Relaxed structures: amorphous SiO2/HfO2 with an oxide layer of 50% Nb and 50% Te

Each slab has the added oxide between SiO2 below and HfO2 above. Learned potentials melted, quenched and relaxed it. DFT then relaxed only its middle, for up to 12 steps.

A slab (Hf24Nb4O114Si24Te4), relaxed in r2SCAN:
170
Lattice="10.5 0 0 0 10.5 0 0 0 30" pbc="T T F"
O 7.008 1.477 5.309
O 7.602 4.289 5.342
O 7.91 9.407 5.394
O 3.692 1.853 5.509
O 3.615 4.779 5.609
O 8.846 6.849 5.567
O 2.352 7.379 5.685
O 5.194 10.15 5.713
O 0.074 8.82 5.917
O 2.514 9.981 6.011
Si 6.789 10.482 5.953
Si 7.038 2.917 6.079
Si 9.007 8.393 6.12
Si 7.943 5.652 6.214
Si 3.836 0.393 6.263
Si 3.943 3.288 6.263
Si 2.973 6.073 6.432
Si 1.629 8.667 6.405
O 6.534 6.389 6.526
O 5.534 3.272 6.619
O 8.116 2.613 7.245
O 1.665 5.462 7.183
O 4.109 6.675 7.438
O 2.869 3.189 7.493
O 8.678 5.124 7.578
O 6.96 10.434 7.574
O 8.649 8.45 7.718
O 0.127 3.354 7.797
O 3.984 0.674 7.868
Si 5.672 6.67 7.858
Si 1.584 4.051 7.961
O 1.655 8.47 8.031
Si 9.042 3.619 8.092
Si 7.398 9.168 8.494
O 6.181 8.06 8.553
O 5.913 5.393 8.826
Si 4.012 0.368 9.46
O 1.774 4.248 9.586
Si 2.014 8.658 9.56
O 8.867 3.839 9.669
O 3.497 9.316 9.712
O 7.972 9.597 9.895
O 5.453 0.771 10.017
O 6.307 3.15 10.168
O 0.859 9.579 10.249
O 2.907 1.211 10.328
Si 6.119 4.723 10.309
O 1.835 7.195 10.264
O 8.161 1.637 10.774
Si 6.489 1.585 11.038
Si 9.006 2.956 10.996
O 7.284 5.602 11.03
O 9.667 6.758 10.991
Si 1.373 3.916 11.095
O 0.119 2.867 11.174
O 4.795 4.962 11.356
Si 0.734 6.862 11.413
Si 7.878 9.603 11.51
Si 8.233 6.652 11.795
Si 0.456 9.665 11.821
Si 2.55 1.389 11.895
O 1.139 5.335 11.915
O 7.473 8.078 11.904
O 6.758 0.119 11.986
O 2.386 3.034 12.02
O 9.392 9.892 12.082
O 1.31 0.44 12.385
O 5.938 2.363 12.401
O 0.851 8.159 12.441
O 8.586 3.601 12.47
O 3.725 1.023 12.938
Te 4.454 5.068 13.221
O 8.553 6.275 13.333
Si 4.935 1.909 13.541
Te 9.806 3.564 13.929
O 6.145 5.377 13.867
O 4.325 3.365 14.062
O 9.381 1.843 14.531
O 5.574 1.101 14.782
Nb 7.404 6.566 14.96
O 8.792 4.491 15.176
O 5.99 7.738 15.235
O 8.87 7.724 15.539
O 3.042 7.911 15.761
Te 0.139 7.53 16.147
O 7.841 10.449 16.212
Te 9.378 1.105 16.472
Nb 6.158 0.87 16.555
O 7.32 5.776 16.627
Nb 4.536 7.89 16.637
O 7.799 2.298 16.777
O 0.102 9.108 17.14
O 5.22 9.761 17.117
O 5.25 2.327 17.207
O 10.174 2.899 17.2
Hf 8.415 4.202 17.225
O 4.771 6.16 17.229
O 10.282 6.059 17.331
O 6.77 4.228 18.737
O 3.94 8.126 18.734
O 6.627 0.743 18.8
O 9.312 0.772 18.773
O 1.281 0.814 18.963
O 9.3 4.422 19.046
O 1.317 7.639 18.976
O 6.458 7.779 19.003
O 4.115 0.801 19.15
O 4.183 4.227 19.086
O 1.27 4.416 19.051
Hf 5.465 5.902 19.11
Hf 5.339 2.503 19.239
Hf 0.224 2.558 19.224
O 9.37 7.721 19.188
Hf 0.172 9.499 19.219
Hf 5.381 9.589 19.302
Nb 0.214 6.094 19.424
Hf 8.028 0.774 20.414
Hf 2.821 7.816 20.441
Hf 2.701 0.802 20.516
Hf 2.78 4.299 20.51
Hf 7.9 7.79 20.5
Hf 7.969 4.237 20.556
O 6.87 2.508 20.666
O 1.655 2.581 20.709
O 6.92 5.955 20.679
O 1.638 9.498 20.658
O 6.887 9.589 20.733
O 1.628 6.079 20.823
O 4.194 6.149 20.799
O 9.429 2.505 20.855
O 9.423 9.654 20.886
O 4.14 2.56 20.986
O 9.49 5.964 20.972
O 4.167 9.467 20.97
O 3.033 0.803 22.611
O 8.283 0.786 22.61
O 3.034 4.297 22.604
O 8.283 4.287 22.605
O 3.033 7.805 22.607
O 8.283 7.789 22.608
O 0.313 0.796 22.806
O 5.563 0.794 22.803
O 0.312 4.294 22.806
O 5.562 4.294 22.8
O 0.31 7.799 22.807
O 5.562 7.797 22.802
Hf 4.447 2.545 23.089
Hf 9.698 2.543 23.091
Hf 4.451 6.046 23.085
Hf 9.7 6.043 23.091
Hf 4.446 9.546 23.093
Hf 9.696 9.546 23.095
Hf 1.783 0.799 24.197
Hf 7.032 0.789 24.194
Hf 1.788 4.296 24.192
Hf 7.035 4.289 24.19
Hf 1.785 7.799 24.194
Hf 7.034 7.789 24.193
O 0.638 2.548 24.622
O 5.886 2.542 24.617
O 8.328 2.538 24.563
O 3.081 2.552 24.566
O 0.643 6.048 24.617
O 3.084 6.049 24.558
O 5.89 6.043 24.614
O 8.332 6.033 24.563
O 5.885 9.542 24.621
O 8.327 9.534 24.569
O 0.636 9.551 24.623
O 3.079 9.55 24.567

A slab (Hf24Nb4O114Si24Te4), relaxed in r2SCAN:
170
Lattice="10.5 0 0 0 10.5 0 0 0 30" pbc="T T F"
O 0.666 5.363 5.22
O 9.705 2.914 5.302
O 2.442 7.147 5.589
O 10.183 0.298 5.729
O 4.953 0.424 5.66
O 7.594 1.298 5.74
O 0.193 8.203 5.826
O 2.316 9.972 5.826
Si 10.303 4.247 6.035
Si 0.956 6.766 6.043
Si 9.18 1.547 6.078
O 4.221 5.457 6.068
O 5.508 2.968 6.196
Si 6.073 1.426 6.342
O 6.653 5.391 6.333
O 4.506 8.368 6.288
Si 0.749 9.684 6.292
Si 3.874 9.891 6.363
O 9.153 5.271 6.494
Si 3.725 6.947 6.525
Si 5.353 4.503 6.713
Si 7.882 5.614 7.339
O 0.578 3.699 7.356
O 0.909 6.389 7.642
O 9.308 1.839 7.677
O 6.154 0.969 7.908
O 0.769 9.697 7.925
O 3.804 10.355 7.927
O 7.91 7.113 7.989
O 3.369 6.848 8.122
O 5.13 4.514 8.334
Si 10.492 2.656 8.452
O 7.689 4.542 8.56
O 1.204 1.643 8.83
Si 2.011 6.292 8.828
Si 4.909 0.551 8.877
Si 0.97 0.087 9.28
Si 6.351 4.644 9.442
O 4.314 1.938 9.513
Si 7.644 7.272 9.591
O 2.288 4.947 9.669
O 10.046 3.464 9.771
O 1.304 7.274 9.905
O 6.849 8.588 9.949
O 6.67 6.062 10.155
O 9.103 7.426 10.195
O 5.056 10.175 10.186
O 2.013 10.021 10.445
O 10.227 10.488 10.407
O 6.221 3.428 10.506
Si 4.811 2.667 10.849
Si 0.017 7.147 10.87
Si 5.582 8.844 10.92
O 4.55 7.597 10.992
Si 10.331 4.043 11.264
Si 2.538 4.709 11.274
O 3.843 3.797 11.398
O 10.334 5.649 11.419
Si 0.769 9.822 11.549
O 1.343 3.707 11.765
O 0.293 8.32 11.95
O 4.976 1.683 12.15
O 2.81 6.041 12.141
O 9.172 3.463 12.193
Te 7.9 2.053 12.428
O 6.041 9.181 12.408
Si 4.19 6.928 12.471
O 5.316 5.848 12.947
O 1.005 0.029 12.978
O 9.185 1.129 13.39
O 6.985 3.194 13.525
O 4.032 8.178 13.473
Te 3.72 1.758 13.646
Si 5.342 9.303 13.93
O 6.618 0.035 14.201
O 4.15 0.059 14.277
Hf 6.03 4.766 14.448
Nb 0.022 0.385 14.631
O 4.508 3.105 14.689
O 7.769 5.659 14.958
O 0.813 1.939 15.151
O 5.76 8.394 15.242
Si 7.457 0.285 15.536
O 8.958 10.046 15.503
O 7.978 1.823 15.629
O 4.741 5.68 15.677
O 1.113 9.766 15.78
Te 8.326 7.071 16.072
O 9.713 3.631 16.493
O 6.322 3.78 16.53
O 2.175 4.554 16.451
O 6.531 0.092 16.83
Nb 1.243 3.015 16.86
Hf 4.948 7.467 16.855
O 2.967 2.298 17.023
Nb 8.062 3.079 17.025
Hf 4.185 4.098 16.974
O 3.094 8.349 16.997
O 9.575 6.215 17.228
O 6.965 6.947 17.297
Te 2.231 9.999 17.311
O 0.568 1.207 17.838
O 4.417 5.842 18.13
O 8.168 1.615 18.394
O 5.412 8.727 18.46
O 0.756 3.839 18.636
O 0.965 9.263 18.607
O 8.222 4.178 18.725
Hf 6.449 0.13 18.788
O 4.516 3.492 18.931
Nb 9.927 5.446 18.98
O 8.165 9.471 18.974
Hf 9.84 0.219 19.128
O 4.531 0.375 19.44
O 0.872 6.446 19.462
O 8.832 6.578 19.957
Hf 4.546 5.451 20.079
O 3.256 7.129 20.249
O 6.483 1.688 20.275
Hf 7.973 3.016 20.346
Hf 4.523 8.733 20.285
O 2.505 1.673 20.428
O 9.855 1.745 20.41
Hf 4.422 2.185 20.411
Hf 1.103 2.965 20.433
O 5.938 7.023 20.431
Hf 7.666 8.045 20.397
Hf 1.323 8.176 20.388
O 9.838 4.31 20.809
O 10.041 9.365 20.76
O 2.901 4.319 20.86
O 6.26 4.288 20.857
O 2.727 9.52 20.874
O 6.34 9.593 20.874
O 1.059 3.075 22.485
O 4.562 3.073 22.48
O 8.061 3.077 22.48
O 1.068 8.326 22.467
O 4.562 8.324 22.478
O 8.061 8.327 22.471
O 1.065 0.356 22.664
O 4.566 0.352 22.677
O 8.063 0.354 22.671
O 1.067 5.601 22.669
O 4.565 5.601 22.67
O 8.065 5.604 22.668
Hf 9.815 9.741 22.95
Hf 2.815 4.485 22.964
Hf 6.315 4.487 22.959
Hf 9.814 4.489 22.965
Hf 2.814 9.738 22.956
Hf 6.315 9.739 22.961
Hf 1.064 1.821 24.065
Hf 4.566 1.824 24.066
Hf 8.065 1.825 24.064
Hf 1.068 7.078 24.053
Hf 4.566 7.071 24.061
Hf 8.066 7.077 24.056
O 2.814 3.117 24.44
O 6.312 3.118 24.435
O 9.808 3.121 24.442
O 2.809 8.37 24.431
O 6.318 8.367 24.433
O 9.816 8.372 24.421
O 2.811 0.675 24.485
O 6.317 0.675 24.492
O 9.817 0.677 24.481
O 2.817 5.927 24.486
O 6.316 5.925 24.484
O 9.817 5.932 24.483

A slab (Hf24Nb4O114Si24Te4), relaxed in r2SCAN:
170
Lattice="10.5 0 0 0 10.5 0 0 0 30" pbc="T T F"
O 8.241 4.316 5.203
O 5.349 4.508 5.335
O 0.232 5.026 5.322
O 10.277 2.437 5.724
O 2.716 5.594 5.736
O 0.695 7.567 5.792
Si 9.689 3.949 5.908
Si 6.854 4.629 6.017
O 0.072 10.287 5.971
Si 1.188 6.043 6.14
O 8.18 1.117 6.165
O 2.595 9.152 6.151
Si 3.985 4.705 6.261
O 5.634 1.477 6.384
Si 9.772 1.103 6.523
O 3.477 3.138 6.499
O 6.851 6.189 6.527
Si 0.996 9.025 6.459
O 5.046 8.304 6.964
Si 7.044 1.832 7.079
Si 4.295 1.884 7.197
O 6.988 3.467 7.169
Si 3.743 9.258 7.301
O 3.729 0.395 7.514
O 9.613 4.097 7.535
O 4.532 5.652 7.511
Si 5.669 6.847 7.467
O 0.929 5.877 7.751
O 0.747 9.041 8.07
O 9.845 1.242 8.174
O 7.288 1.22 8.575
O 4.702 2.615 8.581
Si 10.188 5.199 8.574
O 3.22 8.6 8.694
O 8.946 6.193 8.858
O 6.398 7.083 8.892
Si 1.713 8.329 9.249
Si 8.709 1.36 9.366
Si 7.545 6.226 9.663
O 0.429 4.664 9.91
O 7.221 4.695 9.886
O 1.894 6.836 9.863
Si 4.199 3.1 10.076
O 3.085 4.331 10.074
O 9.163 0.088 10.343
O 8.434 2.595 10.38
Si 1.834 5.322 10.466
O 1.066 9.136 10.481
O 3.497 1.794 10.796
O 5.484 3.498 10.931
O 0.925 1.22 10.959
Si 0.12 10.312 11.017
Si 7.169 3.536 11.095
O 7.765 6.93 11.114
Si 2.321 1.358 11.797
O 1.693 5.498 12.069
O 6.861 2.19 12.268
O 7.809 4.536 12.365
Si 8.205 6.143 12.45
O 2.529 10.397 12.529
O 10.467 9.886 12.607
O 9.757 6.506 12.779
Te 7.87 0.805 12.92
O 2.058 2.505 12.919
Si 1.408 9.509 13.371
O 1.657 7.925 13.524
Nb 0.85 5.982 13.725
O 7.359 6.812 13.677
O 9.154 1.929 13.86
O 6.617 0.313 14.245
O 10.06 4.483 14.172
Si 2.613 3.138 14.321
O 4.237 2.922 14.411
O 2.153 4.669 14.453
O 1.276 10.291 14.815
O 4.059 0.172 15.019
O 6.815 2.961 14.986
Nb 8.521 3.758 15.014
Hf 0.048 1.38 15.336
Nb 5.298 1.603 15.283
Si 7.22 6.722 15.274
O 1.98 2.186 15.535
Te 4.306 7.803 15.478
O 5.63 6.445 15.583
O 0.661 6.671 15.643
O 9.146 10.4 15.702
O 8.022 5.446 15.847
O 7.549 8.153 15.952
O 9.425 2.815 16.308
O 3.19 6.532 16.31
Hf 2.65 0.301 16.542
O 6.651 0.919 16.715
Nb 7.709 9.933 16.654
Si 1.708 7.154 16.764
O 2.06 8.753 16.861
O 4.267 1.737 16.953
O 4.87 8.79 16.966
O 0.691 0.925 17.25
O 1.346 6.51 18.262
Te 5.304 4.949 18.429
O 8.43 10.053 18.436
O 6.328 3.153 18.547
O 6.551 7.151 18.546
O 3.159 0.159 18.595
O 1.104 3.51 18.635
O 9.073 3.458 18.826
Hf 10.417 1.861 18.918
O 3.912 3.648 18.855
O 4.053 6.608 18.906
O 9.197 6.784 18.875
O 5.856 10.315 18.921
Hf 4.909 1.616 18.961
Hf 5.102 8.423 19.044
Te 10.22 8.673 18.999
Hf 10.303 5.091 19.089
O 0.28 10.421 19.585
O 6.337 5.111 20.086
Hf 7.606 3.284 20.216
Hf 2.521 6.742 20.226
Hf 7.635 6.856 20.2
Hf 2.421 3.5 20.27
O 1.179 8.346 20.251
Hf 2.192 10.415 20.319
Hf 7.411 10.394 20.294
O 6.377 1.643 20.524
O 1.236 1.813 20.471
O 1.123 5.208 20.546
O 8.901 1.564 20.558
O 3.652 8.641 20.612
O 6.464 8.562 20.626
O 9.005 8.668 20.575
O 3.699 1.629 20.658
O 8.866 5.091 20.732
O 3.619 5.112 20.863
O 2.545 3.374 22.374
O 7.794 3.368 22.375
O 2.544 6.869 22.374
O 7.793 6.871 22.374
O 2.543 10.368 22.373
O 7.793 10.37 22.375
O 5.073 3.369 22.572
O 10.324 3.369 22.57
O 5.073 6.871 22.569
O 10.322 6.865 22.571
O 5.074 10.37 22.571
O 10.32 10.367 22.571
Hf 3.961 1.619 22.855
Hf 9.209 1.619 22.857
Hf 3.959 5.12 22.857
Hf 9.209 5.116 22.857
Hf 3.959 8.62 22.856
Hf 9.208 8.616 22.856
Hf 1.297 3.368 23.96
Hf 6.546 3.369 23.961
Hf 1.296 6.866 23.96
Hf 6.545 6.869 23.959
Hf 1.295 10.367 23.958
Hf 6.547 10.369 23.962
O 2.593 1.62 24.326
O 7.844 1.622 24.332
O 2.593 5.122 24.333
O 7.84 5.12 24.329
O 2.594 8.618 24.331
O 7.844 8.619 24.333
O 0.152 1.619 24.383
O 5.401 1.618 24.386
O 0.15 5.117 24.387
O 5.399 5.12 24.384
O 0.152 8.617 24.381
O 5.402 8.621 24.383

A slab (Hf24Nb4O114Si24Te4), relaxed in r2SCAN:
170
Lattice="10.5 0 0 0 10.5 0 0 0 30" pbc="T T F"
O 6.974 1.133 5.266
O 4.211 0.313 5.446
O 1.548 0.157 5.49
O 9.504 0.503 5.456
O 8.792 3.213 5.455
Si 8.408 1.641 5.854
O 10.424 8.464 5.983
Si 5.689 0.572 6.116
O 9.564 5.928 6.104
Si 0.152 10.073 6.149
Si 2.854 0.858 6.162
O 3.076 2.492 6.237
Si 8.686 4.574 6.401
O 7.142 5.053 6.382
O 6.045 9.573 6.611
Si 9.586 7.378 6.881
O 4.683 4.481 6.999
O 8.088 7.968 6.98
O 5.433 1.809 7.153
Si 4.251 2.934 7.298
Si 5.97 5.375 7.446
O 8.391 1.663 7.489
O 5.741 6.997 7.525
Si 6.633 8.383 7.523
O 2.651 0.529 7.772
O 0.504 2.255 7.827
O 0.215 10.229 7.785
O 9.149 4.119 7.894
Si 9.465 2.589 8.291
Si 1.196 0.878 8.406
O 10.138 7.206 8.414
O 3.826 2.789 8.838
O 6.43 4.784 8.882
O 6.766 9.087 8.965
O 9.251 2.175 9.815
O 8.236 6.578 9.915
O 1.055 0.823 9.97
Si 9.722 7.26 9.996
Si 7.23 5.337 10.211
Si 3.7 2.412 10.419
Si 6.21 9.422 10.409
O 6.106 0.532 10.451
O 4.839 8.58 10.611
O 3.449 0.81 10.704
O 8.273 4.29 10.816
O 0.576 6.717 10.808
O 9.455 8.58 10.948
Si 1.996 0.19 11.116
O 1.78 9.116 11.061
O 5.101 2.758 11.213
Si 8.87 2.877 11.204
O 2.401 3.124 11.173
O 6.036 5.686 11.239
Si 6.153 1.574 11.672
Si 1.571 7.646 11.717
O 7.074 9.023 11.69
O 3.091 7.044 11.786
O 7.68 2.054 11.94
O 10.254 3.01 12.05
Si 4.314 8.091 12.057
Si 1.302 2.591 12.286
Si 8.484 8.516 12.292
O 1.435 0.968 12.427
O 3.865 9.472 12.821
O 8.404 7.053 12.928
O 5.665 0.948 13.08
Te 5.635 5.338 13.127
O 5.377 7.346 13.063
O 1.175 7.852 13.29
O 7.362 4.701 13.413
O 8.82 9.603 13.469
Si 4.561 0.038 13.844
O 1.703 3.188 13.758
O 3.418 1.07 14.356
Hf 8.282 6.097 14.739
Te 1.531 6.605 14.755
O 10.168 6.633 14.939
O 3.548 7.401 15.02
O 5.233 9.687 15.008
O 6.059 6.008 15.065
Si 8.4 9.505 15.053
Te 8.031 2.258 15.184
O 9.167 4.165 15.248
Te 2.387 2.31 15.314
O 7.565 8.123 15.32
O 3.701 3.572 15.505
Nb 5.277 7.812 15.458
O 7.636 0.345 15.581
O 6.534 3.132 15.822
O 9.83 9.532 15.86
O 1.458 7.476 16.489
O 1.118 4.545 16.627
O 1.982 10.231 16.744
O 8.99 2.294 16.87
O 8.606 5.806 17.027
Hf 4.996 3.676 17.114
Nb 9.866 4.226 17.066
O 5.359 7.737 17.246
Nb 0.572 9.363 17.239
O 5.059 1.571 17.301
O 3.722 5.406 17.704
Hf 1.907 6.239 18.195
O 6.205 4.749 18.345
O 0.056 0.087 18.731
O 3.859 3.037 18.72
O 10.247 3.007 18.712
O 10.48 5.465 18.657
O 0.483 7.92 18.71
O 8.631 8.793 18.689
Hf 8.842 6.78 18.807
Hf 5.079 6.51 18.921
O 3.266 7.573 19
Nb 5.063 1.319 19.108
O 7.031 2.323 19.081
Hf 8.883 1.497 19.196
O 6.936 7.099 19.338
O 6.13 10.284 19.316
O 3.525 0.329 19.653
O 1.937 5.259 20.045
Hf 6.825 4.033 20.244
O 8.548 5.106 20.153
Hf 7.179 8.937 20.266
Hf 10.277 9.196 20.293
Hf 3.359 3.901 20.439
Hf 0.025 4.129 20.364
Hf 3.44 9.021 20.391
O 5.031 5.175 20.526
O 8.668 0.006 20.572
O 5.173 2.543 20.827
O 8.929 2.681 20.838
O 5.195 8.093 20.8
O 1.646 2.839 20.891
O 8.939 7.78 20.894
O 1.635 8.462 20.923
O 3.467 3.906 22.505
O 6.978 3.904 22.507
O 10.474 3.906 22.508
O 3.47 9.154 22.5
O 6.979 9.154 22.502
O 10.473 9.155 22.501
O 3.469 1.377 22.699
O 6.975 1.376 22.697
O 10.471 1.378 22.702
O 3.473 6.626 22.7
O 6.971 6.624 22.696
O 10.47 6.625 22.7
Hf 1.72 2.493 22.991
Hf 5.222 2.491 22.984
Hf 8.723 2.495 22.989
Hf 1.72 7.74 22.982
Hf 5.223 7.741 22.985
Hf 8.722 7.742 22.983
Hf 3.47 5.154 24.091
Hf 6.971 5.157 24.09
Hf 10.471 5.155 24.093
Hf 3.47 10.402 24.086
Hf 6.973 10.405 24.087
Hf 10.471 10.402 24.088
O 1.72 1.048 24.517
O 5.222 1.05 24.509
O 8.721 1.052 24.516
O 1.723 3.859 24.467
O 5.218 3.859 24.455
O 8.726 3.86 24.466
O 1.72 6.302 24.514
O 5.223 6.302 24.517
O 8.717 6.303 24.514
O 1.724 9.105 24.456
O 5.223 9.109 24.455
O 8.725 9.109 24.458

A slab (Hf24Nb4O114Si24Te4), relaxed in r2SCAN:
170
Lattice="10.5 0 0 0 10.5 0 0 0 30" pbc="T T F"
O 3.003 5.303 5.248
O 2.218 7.992 5.281
O 0.328 6.162 5.481
O 0.389 10.054 5.518
O 3.007 0.001 5.811
O 3.948 2.685 5.802
Si 1.937 6.441 5.786
O 8.006 0.011 5.939
O 5.602 4.932 6.028
O 9.13 8.247 6.007
Si 1.809 9.397 6.043
Si 4.059 4.326 6.094
O 8.254 5.712 6.246
Si 9.46 9.825 6.302
Si 9.542 6.713 6.359
Si 3.913 1.186 6.52
O 5.473 0.71 6.676
Si 6.841 5.403 7.025
Si 6.946 0.243 7.182
O 2.064 6.485 7.411
O 3.537 4.511 7.575
O 1.465 8.93 7.606
O 6.519 6.773 7.849
O 9.767 10.467 7.792
O 10.076 6.903 7.886
O 3.166 1.264 7.966
O 7.665 1.368 8.133
O 7.048 4.171 8.081
O 6.835 9.361 8.052
Si 1.074 7.456 8.246
Si 9.141 1.09 8.808
Si 6.793 7.977 8.908
O 10.055 2.446 9.044
Si 3.395 4.465 9.177
O 1.784 4.088 9.253
Si 2.918 0.715 9.476
O 4.759 3.559 9.517
O 5.261 8.124 9.47
Si 6.375 3.865 9.57
O 1.202 7.554 9.84
O 1.775 10.092 9.789
Si 0.929 2.885 9.92
O 4.364 0.179 10.015
O 7.792 7.846 10.142
O 3.532 5.704 10.25
O 2.2 1.914 10.256
O 8.735 0.658 10.362
O 7.12 2.685 10.389
O 6.637 5.16 10.523
Si 4.749 9.186 10.553
Si 1.782 8.781 10.729
O 3.358 8.572 11.058
Si 7.849 1.625 11.358
O 0.373 3.191 11.389
O 5.958 9.173 11.628
Si 7.242 8.173 11.657
Si 3.451 5.651 11.906
Si 6.351 5.344 12.118
O 2.091 4.867 12.194
O 1.166 8.819 12.214
O 6.702 0.914 12.277
O 8.536 8.826 12.338
O 4.816 4.911 12.393
O 6.693 6.889 12.437
O 8.798 2.227 12.54
Si 0.954 3.887 12.725
O 3.375 6.951 12.852
O 7.3 4.529 13.105
O 10.132 4.507 13.428
O 3.746 9.957 13.4
Nb 2.701 8.598 13.592
O 1.636 2.97 13.899
Te 9.354 9.476 13.927
Nb 8.605 3.45 13.983
Te 6.195 0.76 14.142
O 6.857 2.412 14.556
O 7.597 9.964 14.644
O 9.215 7.706 14.665
O 1.087 9.264 14.679
O 2.259 5.243 15.129
Si 2.08 3.669 15.302
O 9.293 2.41 15.378
O 3.182 8.08 15.445
O 8.744 4.856 15.738
O 3.301 2.979 16.092
O 1.572 0.989 16.177
Nb 9.362 6.594 16.223
O 9.714 9.877 16.327
Hf 2.769 6.561 16.546
Te 1.141 9.738 16.532
O 0.937 3.527 16.567
O 6.403 0.494 16.653
O 4.561 5.578 16.711
O 0.604 6.748 16.665
Hf 9.508 3.346 17.14
O 8.38 7.696 17.372
O 5.932 3.022 17.588
Hf 8.075 10.061 17.578
Si 5.591 1.404 17.716
Hf 2.293 2.279 17.72
O 4.018 1.168 17.917
O 8.802 1.545 17.954
Nb 4.989 4.587 18.166
O 9.05 5.134 18.221
O 2.897 7.128 18.473
O 1.306 0.496 18.574
O 3.06 4.271 18.609
O 6.775 8.903 18.705
O 6.19 5.791 18.859
O 6.408 0.961 19.09
O 0.081 3.094 19.052
Hf 7.713 7.037 19.31
O 9.358 9.928 19.256
O 9.816 7.041 19.722
Hf 9.547 1.473 19.86
O 2.521 2.195 19.927
Te 2.374 0.26 20.122
Hf 9.719 4.844 20.115
O 4.975 3.541 20.174
O 8.338 3.111 20.32
Hf 3.093 7.453 20.371
O 4.587 8.646 20.5
Hf 6.25 9.71 20.498
O 1.444 8.688 20.584
Hf 6.437 2.345 20.664
Hf 2.959 4.041 20.672
Hf 9.903 8.656 20.791
O 1.172 5.157 20.907
O 7.847 8.403 20.886
O 0.721 0.649 21.048
O 8.105 5.694 20.955
O 4.037 5.767 20.964
O 7.905 0.682 21.074
O 4.964 0.769 21.102
O 2.801 2.029 22.673
O 6.298 2.03 22.669
O 9.799 2.032 22.67
O 2.801 7.277 22.656
O 6.304 7.281 22.655
O 9.808 7.278 22.654
O 6.303 4.751 22.848
O 2.804 4.748 22.856
O 9.803 4.75 22.854
O 2.802 10.002 22.86
O 6.301 10.004 22.864
O 9.804 10.004 22.858
Hf 1.054 5.865 23.136
Hf 4.553 5.867 23.135
Hf 8.053 5.868 23.134
Hf 1.053 0.618 23.152
Hf 4.552 0.619 23.156
Hf 8.053 0.619 23.153
Hf 6.302 3.286 24.249
Hf 2.802 8.526 24.244
Hf 6.303 8.528 24.245
Hf 9.804 8.527 24.241
Hf 2.803 3.283 24.254
Hf 9.801 3.284 24.252
O 1.048 1.984 24.626
O 4.554 1.988 24.63
O 8.05 1.99 24.625
O 1.052 7.229 24.612
O 4.556 7.234 24.607
O 8.055 7.235 24.607
O 1.053 4.427 24.67
O 4.554 4.432 24.67
O 8.05 4.433 24.668
O 1.052 9.671 24.673
O 4.549 9.675 24.679
O 8.056 9.676 24.674
